Relaxed point defects in Ti4Ga2AlGe5 (I-4m2)

Each is one defect in a periodic cell, named by the atoms that it adds and removes. Nearby atoms may have rearranged, and its site needn't be the most stable one. Unless it was free, the lattice is the bulk crystal's, which may come from another functional.

One interstitial H atom (Al5Ga10Ge25HTi20), relaxed in r2SCAN with the lattice free:
61
Lattice="7.401 3.7003 0 11.1012 -3.6999 0 -27.753 9.2497 -13.9929" pbc="T T T"
Ge -16.651 5.55 -13.991
Ge -18.501 7.401 -13.99
Ge -20.351 9.251 -13.991
Ge -16.652 9.251 -13.991
Ge -12.95 9.25 -13.991
Ti -20.353 7.398 -11.937
Ti -16.65 7.403 -11.937
Ti -12.95 7.401 -11.94
Ti -9.25 7.401 -11.935
Ti -16.652 11.1 -11.94
Ge -11.105 5.542 -11.207
Ge -14.797 5.559 -11.207
Ge -18.5 9.246 -11.208
Ge -14.801 9.251 -11.199
Ge -11.101 9.256 -11.208
Ga -7.4 3.701 -9.455
Ga -14.795 7.405 -9.451
Ga -11.106 7.4 -9.484
Ga -7.395 7.402 -9.484
Ga -3.706 7.397 -9.451
Ti -9.251 5.533 -9.149
Ti -5.554 5.55 -9.124
Ti -16.65 5.569 -9.149
Ti -12.951 5.551 -9.119
Ti -1.845 5.552 -9.124
Al 1.851 3.701 -7.204
Ge -3.7 1.855 -7.009
Al -9.252 3.699 -7.006
Al -5.548 3.703 -7.006
Al -1.844 3.701 -7.008
Ge -11.101 5.546 -7.009
Ge -7.403 5.548 -7.014
Ge -3.7 5.551 -7.011
Ge 0.004 5.554 -7.014
Al -5.556 7.401 -7.008
H 1.851 3.701 -5.441
Ti -7.4 3.701 -4.893
Ti -3.7 3.705 -4.891
Ti 0.055 3.699 -4.906
Ti 3.647 3.703 -4.906
Ti 7.402 3.697 -4.891
Ga -1.85 1.851 -4.57
Ga 5.539 1.865 -4.566
Ga -1.837 5.536 -4.566
Ga 1.85 1.754 -4.407
Ga -5.549 1.948 -4.407
Ge -3.667 1.847 -2.779
Ge 11.075 1.849 -2.774
Ge -0.032 1.854 -2.779
Ge 3.728 1.853 -2.774
Ge 7.402 1.851 -2.821
Ti 1.844 -0.002 -2.047
Ti 5.558 0.004 -2.047
Ti 9.253 0.002 -2.05
Ti 1.851 3.701 -2.046
Ti 5.55 3.7 -2.05
Ge 12.953 -1.847 0
Ge 3.701 0.001 -0.001
Ge 5.555 1.85 0.001
Ge 12.951 1.849 0
Ge 9.248 1.852 0.001

One interstitial O atom (Al9Ga18Ge45OTi36), relaxed in r2SCAN with the lattice free:
109
Lattice="-11.0923 0 0 0 -11.1262 0 16.6385 16.6893 14.0163" pbc="T T T"
Ge -7.41 -7.42 0.003
Ge -3.713 -7.42 0.003
Ti -0.015 -5.589 2.036
Ti -7.386 -1.857 2.025
Ti -3.737 -1.857 2.025
Ti -0.015 -1.857 1.988
Ti -0.015 1.876 2.036
Ti -7.404 -5.558 2.058
Ti -3.719 -5.558 2.058
Ti -7.404 1.845 2.058
Ti -3.719 1.845 2.058
Ge -5.562 -7.42 2.801
Ge -1.868 -7.42 2.79
Ge 1.837 -7.42 2.79
Ge -5.562 -3.711 2.809
Ge -1.837 -3.734 2.777
Ge 1.806 -3.734 2.777
Ge -5.562 -0.002 2.809
Ge -1.837 0.021 2.777
Ge 1.806 0.021 2.777
Ga -2.056 -1.857 4.407
Ga 2.025 -1.857 4.407
Ga -5.562 -5.572 4.549
Ga -1.89 -5.593 4.537
Ga 1.859 -5.593 4.537
Ga -5.562 1.859 4.549
Ga -1.89 1.88 4.537
Ga 1.859 1.88 4.537
Ga -5.562 -1.857 4.564
Ti -0.015 -3.787 4.901
Ti -3.715 -3.736 4.911
Ti 3.684 -3.736 4.911
Ti -3.715 0.023 4.911
Ti 3.684 0.023 4.911
Ti -0.015 0.074 4.901
Ti -3.729 3.707 4.899
Ti -0.015 3.707 4.903
Ti 3.698 3.707 4.899
O -0.015 -1.857 5.333
Al 3.68 -1.857 7.01
Al 7.381 -1.857 7.01
Ge 5.531 -0.001 7.032
Al -0.015 1.861 7.037
Al 3.691 1.862 7.025
Al 7.37 1.862 7.025
Ge -1.871 3.707 7.015
Ge 1.84 3.707 7.015
Ge 5.531 3.707 7.028
Al -0.015 5.552 7.037
Al 3.691 5.551 7.025
Al 7.37 5.551 7.025
Ge 5.531 7.414 7.032
Ge -1.889 0.03 7.051
Ge 1.859 0.03 7.051
Ge -1.889 7.383 7.051
Ge 1.859 7.383 7.051
Al -0.015 -1.857 7.181
Ti 5.531 1.85 9.142
Ti 1.838 1.857 9.144
Ti 9.224 1.857 9.144
Ti 1.838 5.556 9.144
Ti 5.531 5.563 9.142
Ti 9.224 5.556 9.144
Ti 1.836 9.27 9.124
Ti 5.531 9.27 9.14
Ti 9.226 9.27 9.124
Ga 3.685 3.707 9.472
Ga 7.376 3.707 9.472
Ga 11.077 3.707 9.465
Ga 3.682 7.415 9.465
Ga 7.38 7.415 9.465
Ga 11.077 7.401 9.491
Ga 3.682 11.125 9.465
Ga 7.38 11.125 9.465
Ga 11.077 11.139 9.491
Ge 5.531 3.707 11.216
Ge 9.229 3.707 11.212
Ge 12.925 3.707 11.212
Ge 5.531 7.418 11.211
Ge 9.224 7.418 11.218
Ge 12.929 7.418 11.218
Ge 5.531 11.121 11.211
Ge 9.224 11.121 11.218
Ge 12.929 11.121 11.218
Ti 3.679 5.566 11.946
Ti 7.382 5.566 11.946
Ti 11.077 5.562 11.946
Ti 3.677 9.27 11.949
Ti 7.384 9.27 11.949
Ti 3.679 12.973 11.946
Ti 7.382 12.973 11.946
Ti 11.077 12.977 11.946
Ti 11.077 9.27 11.96
Ge 5.531 5.567 13.993
Ge 9.232 5.565 14.006
Ge 12.922 5.565 14.006
Ge 7.381 7.418 14.007
Ge 11.077 7.417 14.011
Ge 14.773 7.418 14.007
Ge 5.531 9.27 13.999
Ge 7.381 11.122 14.007
Ge 11.077 11.122 14.011
Ge 14.773 11.122 14.007
Ge 5.531 12.973 13.993
Ge 9.232 12.974 14.006
Ge 12.922 12.974 14.006
Ge 7.382 14.833 13.996
Ge 11.077 14.833 14.01
Ge 14.771 14.833 13.996

One interstitial F atom (Al9FGa18Ge45Ti36), relaxed in r2SCAN with the lattice free:
109
Lattice="-11.1253 0 0 0 -11.0999 0 16.6879 16.6499 14.0379" pbc="T T T"
Ge -9.276 -9.254 0.01
Ge -5.562 -9.258 0.008
Ge -1.848 -9.254 0.01
Ge -7.419 -7.402 0.005
Ge -3.705 -7.402 0.005
Ge 0.001 -7.402 0.013
Ge -9.276 -5.549 0.01
Ge -5.562 -5.545 0.008
Ge -1.848 -5.549 0.01
Ge -11.125 -3.699 -0.001
Ge -7.423 -3.697 0.011
Ge -3.7 -3.697 0.011
Ge -9.271 -1.852 0.004
Ge -5.562 -1.852 0.01
Ge -1.853 -1.852 0.004
Ge -11.125 -0.004 -0.001
Ge -7.423 -0.006 0.011
Ge -3.7 -0.006 0.011
Ti -7.414 -5.554 2.061
Ti -3.709 -5.554 2.061
Ti 0.001 -5.557 2.071
Ti -7.422 -1.852 2.07
Ti -3.702 -1.852 2.07
Ti 0.001 -1.852 2.06
Ti -7.414 1.851 2.061
Ti -3.709 1.851 2.061
Ti 0.001 1.854 2.071
Ge -5.562 -7.402 2.803
Ge -1.86 -7.402 2.803
Ge 1.862 -7.402 2.803
Ge -5.562 -3.701 2.805
Ge -1.859 -3.716 2.788
Ge 1.861 -3.716 2.788
Ge -5.562 -0.002 2.805
Ge -1.859 0.013 2.788
Ge 1.861 0.013 2.788
Ga -5.562 -5.552 4.546
Ga -1.876 -1.852 4.493
Ga 1.878 -1.852 4.493
Ga -5.562 1.849 4.546
Ga -1.873 -5.56 4.559
Ga 1.875 -5.56 4.559
Ga -5.562 -1.852 4.558
Ga -1.873 1.857 4.559
Ga 1.875 1.857 4.559
Ti 0.001 -3.751 4.838
Ti 0.001 0.048 4.838
Ti -3.716 -3.703 4.877
Ti 3.718 -3.703 4.877
Ti -3.716 0 4.877
Ti 3.718 0 4.877
Ti -3.718 3.698 4.882
Ti 0.001 3.698 4.874
Ti 3.719 3.698 4.882
Al 0.001 -1.852 6.572
Al 3.692 -1.852 6.998
Al 7.435 -1.852 6.998
Ge -1.884 0.027 6.974
Ge 1.885 0.027 6.974
Ge 5.563 -0.005 7.009
Al 0.001 1.843 7.011
Al 3.721 1.854 6.999
Al 7.406 1.854 6.999
Ge -1.856 3.698 6.994
Ge 1.857 3.698 6.994
Ge 5.563 3.698 7.004
Al 3.721 5.543 6.999
Al 7.406 5.543 6.999
Al 0.001 5.554 7.011
Ge -1.884 7.37 6.974
Ge 1.885 7.37 6.974
Ge 5.563 7.402 7.009
F 0.001 9.248 8.32
Ti 1.855 1.841 9.118
Ti 9.272 1.841 9.118
Ti 5.563 1.855 9.13
Ti 5.563 5.542 9.13
Ti 1.855 5.556 9.118
Ti 9.272 5.556 9.118
Ti 5.563 9.248 9.121
Ti 1.917 9.248 9.185
Ti 9.21 9.248 9.185
Ga 11.126 3.698 9.444
Ga 3.709 3.698 9.472
Ga 7.417 3.698 9.472
Ga 3.718 7.384 9.465
Ga 7.409 7.384 9.465
Ga 3.718 11.113 9.465
Ga 7.409 11.113 9.465
Ga 11.126 7.23 9.791
Ga 11.126 11.267 9.791
Ge 5.563 3.698 11.22
Ge 9.275 3.698 11.215
Ge 12.977 3.698 11.215
Ge 5.563 7.393 11.215
Ge 5.563 11.104 11.215
Ge 9.203 7.398 11.294
Ge 13.049 7.398 11.294
Ge 9.203 11.098 11.294
Ge 13.049 11.098 11.294
Ti 3.718 5.53 11.98
Ti 7.409 5.53 11.98
Ti 11.126 5.521 12.019
Ti 3.737 9.248 11.995
Ti 7.39 9.248 11.995
Ti 11.126 9.248 11.984
Ti 3.718 12.967 11.98
Ti 7.409 12.967 11.98
Ti 11.126 12.975 12.019

One interstitial C atom (Al9CGa18Ge45Ti36), relaxed in r2SCAN with the lattice free:
109
Lattice="-11.0914 0 0 0 -11.1443 0 16.6371 16.7164 13.9771" pbc="T T T"
Ti -7.391 -5.581 2.027
Ti -3.684 -5.596 2.024
Ti 0.022 -5.581 2.027
Ti -7.361 -1.865 2.04
Ti -0.008 -1.865 2.04
Ti -7.391 1.85 2.027
Ti -3.684 1.865 2.024
Ti 0.022 1.85 2.027
Ti -3.684 -1.865 2.061
Ge -5.547 -3.775 2.74
Ge -1.822 -3.775 2.74
Ge -5.547 0.044 2.74
Ge -1.822 0.044 2.74
Ge -5.545 -7.437 2.756
Ge -1.824 -7.437 2.756
Ge 1.861 -7.437 2.767
Ge 1.861 -3.713 2.779
Ge 1.861 -0.018 2.779
Ga -5.663 -1.865 4.441
Ga -1.705 -1.865 4.441
Ga -5.577 -5.62 4.506
Ga -1.792 -5.62 4.506
Ga 1.861 -5.582 4.506
Ga 1.861 -1.865 4.539
Ga -5.577 1.89 4.506
Ga -1.792 1.89 4.506
Ga 1.861 1.852 4.506
Ti -3.684 -3.843 4.863
Ti 0.021 -3.749 4.864
Ti 3.701 -3.749 4.864
C -3.684 -1.865 4.891
Ti 0.021 0.019 4.864
Ti 3.701 0.019 4.864
Ti -3.684 0.112 4.863
Ti -3.684 3.707 4.858
Ti 0.043 3.707 4.864
Ti 3.68 3.707 4.864
Al 0 -1.865 6.956
Al 3.723 -1.865 6.956
Al 7.407 -1.865 6.977
Ge -1.827 0.027 6.995
Ge 1.861 -0.011 6.981
Ge 5.55 0.027 6.995
Al 0.025 1.854 6.982
Al 3.698 1.854 6.982
Al 7.407 1.885 7.009
Ge -1.819 3.707 6.979
Ge 1.861 3.707 6.989
Ge 5.542 3.707 6.979
Al 7.407 5.529 7.009
Al 0.025 5.56 6.982
Al 3.698 5.56 6.982
Ge -1.827 7.387 6.995
Ge 1.861 7.425 6.981
Ge 5.55 7.387 6.995
Ti 1.861 1.845 9.1
Ti 5.552 1.852 9.098
Ti 9.262 1.852 9.098
Ti 1.861 5.569 9.1
Ti 5.552 5.561 9.098
Ti 9.262 5.561 9.098
Ti 1.861 9.279 9.082
Ti 5.571 9.279 9.062
Ti 9.243 9.279 9.062
Ga 3.705 3.707 9.424
Ga 7.407 3.707 9.427
Ga 11.109 3.707 9.424
Ga 3.711 7.427 9.414
Ga 7.407 7.411 9.425
Ga 11.102 7.427 9.414
Ga 3.711 11.131 9.414
Ga 7.407 11.147 9.425
Ga 11.102 11.131 9.414
Ge 5.557 3.707 11.169
Ge 9.257 3.707 11.169
Ge 12.953 3.707 11.169
Ge 5.556 7.424 11.16
Ge 9.258 7.424 11.16
Ge 12.953 7.424 11.159
Ge 5.556 11.134 11.16
Ge 9.258 11.134 11.16
Ge 12.953 11.134 11.159
Ti 3.709 5.563 11.902
Ti 7.407 5.564 11.898
Ti 11.105 5.563 11.902
Ti 3.711 9.279 11.893
Ti 7.407 9.279 11.891
Ti 11.103 9.279 11.893
Ti 3.709 12.995 11.902
Ti 7.407 12.994 11.898
Ti 11.105 12.995 11.902
Ge 7.407 7.42 13.947
Ge 11.102 7.427 13.945
Ge 14.803 7.427 13.945
Ge 5.562 9.279 13.95
Ge 9.251 9.279 13.95
Ge 12.953 9.279 13.949
Ge 7.407 11.138 13.947
Ge 11.102 11.131 13.945
Ge 14.803 11.131 13.945
Ge 5.558 5.564 13.956
Ge 9.255 5.564 13.956
Ge 12.953 5.569 13.962
Ge 5.558 12.994 13.956
Ge 9.255 12.994 13.956
Ge 12.953 12.989 13.962
Ge 7.407 14.851 13.961
Ge 11.112 14.851 13.964
Ge 14.793 14.851 13.964

One interstitial B atom (Al9BGa18Ge45Ti36), relaxed in r2SCAN with the lattice free:
109
Lattice="-11.154 0 0 0 -11.0936 0 16.731 16.6404 13.9796" pbc="T T T"
Ge -9.335 -9.258 0.01
Ge -5.534 -9.258 0.01
Ge -1.858 -9.265 0.015
Ge -9.335 -5.538 0.01
Ge -5.534 -5.538 0.01
Ge -1.858 -5.531 0.015
Ge -3.711 -3.689 0.017
Ge -0.004 -3.689 0.017
Ge -9.29 -1.851 0.016
Ge -5.579 -1.851 0.016
Ge -1.858 -1.851 0.026
Ge -3.711 -0.013 0.017
Ge -0.004 -0.013 0.017
Ge -3.672 -7.398 0.062
Ge -0.043 -7.398 0.062
Ti -7.435 -5.555 2.016
Ti -7.435 1.853 2.016
Ti -3.713 -5.542 2.082
Ti -0.002 -5.542 2.082
Ti -7.435 -1.851 2.06
Ti -3.716 -1.851 2.075
Ti 0.001 -1.851 2.075
Ti -3.713 1.84 2.082
Ti -0.002 1.84 2.082
Ge -5.575 -7.398 2.795
Ge -1.858 -7.398 2.817
Ge 1.86 -7.398 2.795
Ge -5.581 -3.702 2.797
Ge -1.858 -3.696 2.808
Ge 1.865 -3.702 2.797
Ge -5.581 0 2.797
Ge -1.858 -0.006 2.808
Ge 1.865 0 2.797
Ga -5.578 -5.549 4.539
Ga 1.863 -5.549 4.539
Ga -5.576 -1.851 4.541
Ga 1.861 -1.851 4.541
Ga -5.578 1.847 4.539
Ga 1.863 1.847 4.539
Ga -1.858 -5.548 4.554
Ga -1.858 -1.851 4.553
Ga -1.858 1.846 4.554
Ti -3.717 -3.699 4.872
Ti 0.002 -3.699 4.872
Ti 3.719 -3.7 4.863
Ti -3.717 -0.003 4.872
Ti 0.002 -0.003 4.872
Ti 3.719 -0.002 4.863
Ti -3.72 3.696 4.869
Ti 0.005 3.696 4.869
Ti 3.719 3.696 4.862
Al 0 -1.851 6.991
Al 3.719 -1.851 6.977
Al 7.439 -1.851 6.991
Ge -1.858 -0.004 6.993
Ge 1.86 -0.002 6.974
Ge 5.579 -0.002 6.974
Al 0 1.847 6.987
Al 3.719 1.849 6.977
Al 7.439 1.847 6.987
Ge -1.858 3.696 6.992
Ge 1.861 3.696 6.981
Ge 5.578 3.696 6.981
Al 0 5.544 6.987
Al 3.719 5.542 6.977
Al 7.439 5.544 6.987
Ge -1.858 7.395 6.993
Ge 1.86 7.393 6.974
Ge 5.579 7.393 6.974
Ti 9.296 1.827 9.104
Ti 1.864 1.862 9.089
Ti 5.575 1.862 9.089
Ti 1.864 5.53 9.089
Ti 5.575 5.53 9.089
Ti 9.296 5.564 9.104
Ti 1.879 9.242 9.093
Ti 5.56 9.242 9.093
Ti 9.296 9.242 9.146
Ga 3.719 3.696 9.445
Ga 7.448 3.696 9.449
Ga 11.145 3.696 9.449
Ga 3.719 7.378 9.377
Ga 7.408 7.385 9.405
Ga 11.185 7.385 9.405
Ga 3.719 11.107 9.377
Ga 7.408 11.1 9.405
Ga 11.185 11.1 9.405
Ge 5.527 7.346 11.146
Ge 13.066 7.346 11.146
Ge 5.527 11.139 11.146
Ge 13.066 11.139 11.146
Ge 5.576 3.696 11.18
Ge 9.296 3.696 11.198
Ge 13.017 3.696 11.18
Ge 9.296 7.303 11.168
Ge 9.296 11.182 11.168
B 9.296 9.242 11.802
Ti 3.719 5.51 11.933
Ti 7.405 5.528 11.936
Ti 11.188 5.528 11.936
Ti 7.163 9.242 11.935
Ti 11.43 9.242 11.935
Ti 3.719 12.975 11.933
Ti 7.405 12.956 11.936
Ti 11.188 12.956 11.936
Ti 3.719 9.242 11.951
Ge 9.296 9.242 13.921
Ge 9.296 5.55 13.975
Ge 9.296 12.935 13.975

One interstitial Be atom (Al9BeGa18Ge45Ti36), relaxed in r2SCAN with the lattice free:
109
Lattice="-11.1062 0 0 0 -11.0972 0 16.6592 16.6458 14.0313" pbc="T T T"
Ge -5.551 -9.257 -0.001
Ge -7.408 -7.406 0.006
Ge -3.694 -7.406 0.006
Ge 0.002 -7.406 0.002
Ge -9.265 -5.55 0.009
Ge -5.551 -5.55 0.008
Ge -1.837 -5.55 0.009
Ge -7.408 -3.695 0.006
Ge -3.694 -3.695 0.006
Ge 0.002 -3.695 0.002
Ge -5.551 -1.844 -0.001
Ti -7.399 -5.55 2.053
Ti -3.703 -5.55 2.053
Ti 0.002 -5.55 2.063
Ti -7.404 -1.844 2.056
Ti -3.698 -1.844 2.056
Ti 0.002 -1.849 2.053
Ti -7.404 1.84 2.056
Ti -3.698 1.84 2.056
Ti 0.002 1.845 2.053
Ge -5.551 -7.407 2.795
Ge -1.857 -7.398 2.783
Ge 1.861 -7.398 2.783
Ge -5.551 -3.694 2.795
Ge -1.857 -3.702 2.783
Ge 1.861 -3.702 2.783
Ge -5.551 -0.002 2.796
Ge -1.842 -0.002 2.793
Ge 1.846 -0.002 2.793
Ga -5.551 -5.55 4.53
Ga -1.871 -5.55 4.53
Ga 1.875 -5.55 4.53
Ga -1.847 -1.862 4.521
Ga 1.851 -1.862 4.521
Ga -5.551 -1.846 4.543
Ga -5.551 1.842 4.543
Ga -1.847 1.859 4.521
Ga 1.851 1.859 4.521
Ti 0.002 -3.734 4.839
Ti 0.002 3.731 4.839
Ti -3.708 -3.7 4.877
Ti 3.712 -3.7 4.877
Ti -3.69 -0.002 4.884
Ti 0.002 -0.002 4.886
Ti 3.694 -0.002 4.884
Ti -3.708 3.697 4.877
Ti 3.712 3.697 4.877
Al 0.002 -2.023 6.879
Ge -1.96 -0.002 6.934
Ge 1.964 -0.002 6.934
Al 0.002 2.019 6.879
Al 3.72 -1.879 7.004
Al 7.39 -1.879 7.004
Ge 5.555 -0.002 7.007
Al 3.72 1.876 7.004
Al 7.39 1.876 7.004
Ge -1.879 3.719 6.994
Ge 1.883 3.719 6.994
Ge 5.555 3.706 7.003
Al 0.002 5.547 7
Al 3.721 5.547 6.999
Al 7.389 5.547 6.999
Ge -1.879 7.375 6.994
Ge 1.883 7.375 6.994
Ge 5.555 7.388 7.003
Be 0.002 -0.002 7.917
Ti 1.775 1.789 9.092
Ti 5.555 1.842 9.126
Ti 9.335 1.789 9.092
Ti 1.863 5.547 9.12
Ti 5.555 5.547 9.12
Ti 9.247 5.547 9.12
Ti 1.775 9.305 9.092
Ti 5.555 9.252 9.126
Ti 9.335 9.305 9.092
Ga 3.692 11.095 9.444
Ga 7.418 11.095 9.444
Ga 3.686 3.669 9.455
Ga 7.424 3.669 9.455
Ga 11.108 3.712 9.467
Ga 3.686 7.424 9.455
Ga 7.424 7.424 9.455
Ga 11.108 7.381 9.467
Ga 11.108 11.095 10.033
Ge 5.555 3.704 11.192
Ge 9.257 3.687 11.204
Ge 12.959 3.687 11.204
Ge 5.555 7.39 11.192
Ge 9.257 7.407 11.204
Ge 12.959 7.407 11.204
Ge 5.555 11.095 11.193
Ge 9.126 11.095 11.333
Ge 13.091 11.095 11.333
Ti 3.702 5.547 11.947
Ti 7.409 5.547 11.947
Ti 11.108 5.547 11.953
Ti 3.725 9.224 11.977
Ti 7.385 9.224 11.977
Ti 11.108 9.219 12.003
Ti 3.725 12.967 11.977
Ti 7.385 12.967 11.977
Ti 11.108 12.972 12.003
Ge 5.555 5.547 14.013
Ge 9.256 5.547 14.013
Ge 12.96 5.547 14.013
Ge 7.406 7.391 14.022
Ge 14.811 7.391 14.022
Ge 7.406 14.8 14.022
Ge 14.811 14.8 14.022

One interstitial N atom (Al9Ga18Ge45NTi36), relaxed in r2SCAN with the lattice free:
109
Lattice="-11.0841 0 0 0 -11.1327 0 16.6262 16.6991 13.9997" pbc="T T T"
Ti -7.385 -5.562 2.041
Ti -3.692 -5.562 2.041
Ti 0.003 -5.579 2.029
Ti -7.399 -1.857 2.038
Ti -3.679 -1.857 2.038
Ti 0.003 -1.857 2
Ti -7.385 1.848 2.041
Ti -3.692 1.848 2.041
Ti 0.003 1.865 2.029
Ge -5.539 -7.423 2.781
Ge -1.85 -7.423 2.768
Ge 1.857 -7.423 2.768
Ge -5.539 -3.705 2.793
Ge -1.84 -3.747 2.755
Ge 1.847 -3.747 2.755
Ge -5.539 -0.01 2.793
Ge -1.84 0.033 2.755
Ge 1.847 0.033 2.755
Ga -5.539 -5.573 4.522
Ga -1.875 -5.601 4.515
Ga 1.881 -5.601 4.515
Ga -5.539 -1.857 4.549
Ga -1.995 -1.857 4.464
Ga 2.002 -1.857 4.464
Ga -5.539 1.859 4.522
Ga -1.875 1.887 4.515
Ga 1.881 1.887 4.515
Ti 0.003 -3.793 4.898
Ti -3.696 -3.741 4.884
Ti 3.702 -3.741 4.884
Ti -3.696 0.027 4.884
Ti 3.702 0.027 4.884
Ti 0.003 0.079 4.898
Ti -3.713 3.709 4.878
Ti 0.003 3.709 4.875
Ti 3.719 3.709 4.878
N 0.003 -1.857 5.027
Al 0.003 -1.857 7.041
Al 3.692 -1.857 6.98
Al 7.399 -1.857 6.98
Ge -1.857 0.03 7.021
Ge 1.864 0.03 7.021
Ge 5.545 -0.002 7.002
Al 0.003 1.884 7.026
Al 3.709 1.861 6.998
Al 7.382 1.861 6.998
Ge -1.857 3.709 6.992
Ge 1.864 3.709 6.992
Ge 5.545 3.709 7.005
Al 0.003 5.535 7.026
Al 3.709 5.558 6.998
Al 7.382 5.558 6.998
Ge -1.857 7.388 7.021
Ge 1.864 7.388 7.021
Ge 5.545 7.42 7.002
Ti 5.545 1.849 9.117
Ti 1.856 1.856 9.117
Ti 9.234 1.856 9.117
Ti 1.856 5.562 9.117
Ti 5.545 5.57 9.117
Ti 9.234 5.562 9.117
Ti 1.842 9.276 9.085
Ti 5.545 9.276 9.105
Ti 9.249 9.276 9.085
Ga 3.702 3.709 9.446
Ga 7.389 3.709 9.446
Ga 11.087 3.709 9.446
Ga 3.697 7.425 9.441
Ga 7.394 7.425 9.441
Ga 3.697 11.126 9.441
Ga 7.394 11.126 9.441
Ga 11.087 7.409 9.458
Ga 11.087 11.142 9.458
Ge 5.545 3.709 11.19
Ge 9.24 3.709 11.189
Ge 12.935 3.709 11.189
Ge 5.545 7.423 11.183
Ge 9.237 7.424 11.188
Ge 12.938 7.424 11.188
Ge 5.545 11.128 11.183
Ge 9.237 11.127 11.188
Ge 12.938 11.127 11.188
Ti 3.696 5.567 11.921
Ti 7.395 5.567 11.921
Ti 11.087 5.564 11.924
Ti 3.695 9.276 11.924
Ti 7.395 9.276 11.924
Ti 11.087 9.276 11.926
Ti 3.696 12.985 11.921
Ti 7.395 12.985 11.921
Ti 11.087 12.987 11.924
Ge 5.545 5.572 13.972
Ge 9.241 5.565 13.982
Ge 12.934 5.565 13.982
Ge 7.394 7.425 13.975
Ge 11.087 7.419 13.982
Ge 14.781 7.425 13.975
Ge 5.545 9.276 13.977
Ge 9.243 9.276 13.986
Ge 12.932 9.276 13.986
Ge 7.394 11.126 13.975
Ge 11.087 11.132 13.982
Ge 14.781 11.126 13.975
Ge 5.545 12.979 13.972
Ge 9.241 12.986 13.982
Ge 12.934 12.986 13.982
Ge 7.389 14.842 13.976
Ge 11.087 14.842 13.99
Ge 14.786 14.842 13.976

One interstitial S atom (Al9Ga18Ge45STi36), relaxed in r2SCAN with the lattice free:
109
Lattice="-11.1244 0 0 0 -11.1838 0 16.6866 16.7758 14.0144" pbc="T T T"
Ti -7.422 -5.61 2.017
Ti -3.7 -5.617 2.032
Ti 0.021 -5.61 2.017
Ti -7.409 -1.872 2.013
Ti -3.7 -1.872 2.044
Ti 0.008 -1.872 2.013
Ti -7.422 1.867 2.017
Ti -3.7 1.873 2.032
Ti 0.021 1.867 2.017
Ge -5.575 -7.464 2.73
Ge -1.826 -7.464 2.73
Ge -5.605 -3.807 2.731
Ge -1.796 -3.807 2.731
Ge -5.605 0.064 2.731
Ge -1.796 0.064 2.731
Ge 1.862 -7.464 2.759
Ge 1.862 -3.74 2.788
Ge 1.862 -0.003 2.788
Ga -1.389 -1.872 4.382
Ga 5.113 -1.872 4.382
Ga -5.643 -5.673 4.493
Ga -1.757 -5.673 4.493
Ga 1.862 -5.636 4.505
Ga 1.862 -1.872 4.547
Ga -5.643 1.93 4.493
Ga -1.757 1.93 4.493
Ga 1.862 1.893 4.505
S -3.7 -1.872 4.689
Ti -3.7 -4.066 4.889
Ti 0.063 -3.832 4.912
Ti 3.661 -3.832 4.912
Ti 0.063 0.089 4.912
Ti 3.661 0.089 4.912
Ti -3.7 0.323 4.889
Ti -3.7 3.72 4.891
Ti 0.054 3.72 4.9
Ti 3.669 3.72 4.9
Al -0.004 -1.872 6.99
Al 3.728 -1.872 6.99
Ge -1.84 0.038 7.011
Ge 1.862 -0.006 7.027
Ge 5.563 0.038 7.011
Al 0.023 1.871 7.039
Al 3.701 1.871 7.039
Ge -1.819 3.72 7.021
Ge 1.862 3.72 7.034
Ge 5.543 3.72 7.021
Al 0.023 5.569 7.039
Al 3.701 5.569 7.039
Ge -1.84 7.402 7.011
Ge 1.862 7.446 7.027
Ge 5.563 7.402 7.011
Al 7.424 1.923 7.078
Al 7.424 5.517 7.078
Al 7.424 -1.872 7.152
Ti 5.562 1.858 9.143
Ti 9.286 1.858 9.143
Ti 5.562 5.583 9.143
Ti 9.286 5.583 9.143
Ti 1.862 9.312 9.112
Ti 5.56 9.312 9.102
Ti 9.288 9.312 9.102
Ti 1.862 1.856 9.151
Ti 1.862 5.584 9.151
Ga 3.712 3.72 9.463
Ga 7.424 3.72 9.473
Ga 11.136 3.72 9.463
Ga 3.713 7.449 9.451
Ga 7.424 7.44 9.464
Ga 11.135 7.449 9.451
Ga 3.713 11.176 9.451
Ga 7.424 11.184 9.464
Ga 11.135 11.176 9.451
Ge 5.566 3.72 11.207
Ge 9.282 3.72 11.207
Ge 12.986 3.72 11.21
Ge 5.565 7.454 11.193
Ge 9.283 7.454 11.193
Ge 12.986 7.454 11.197
Ge 5.565 11.171 11.193
Ge 9.283 11.171 11.193
Ge 12.986 11.17 11.197
Ti 3.714 5.587 11.94
Ti 7.424 5.586 11.928
Ti 11.134 5.587 11.94
Ti 3.715 9.312 11.932
Ti 7.424 9.312 11.921
Ti 11.133 9.312 11.932
Ti 3.714 13.038 11.94
Ti 7.424 13.038 11.928
Ti 11.134 13.038 11.94
Ge 5.574 5.591 13.982
Ge 9.274 5.591 13.982
Ge 12.986 5.596 13.998
Ge 7.424 7.449 13.977
Ge 11.127 7.453 13.98
Ge 14.845 7.453 13.98
Ge 5.575 9.312 13.979
Ge 9.274 9.312 13.979
Ge 12.986 9.312 13.992
Ge 7.424 11.176 13.977
Ge 11.127 11.171 13.98
Ge 14.845 11.171 13.98
Ge 5.574 13.034 13.982
Ge 9.274 13.034 13.982
Ge 12.986 13.028 13.998
Ge 7.424 14.904 13.985
Ge 11.135 14.904 13.997
Ge 14.837 14.904 13.997
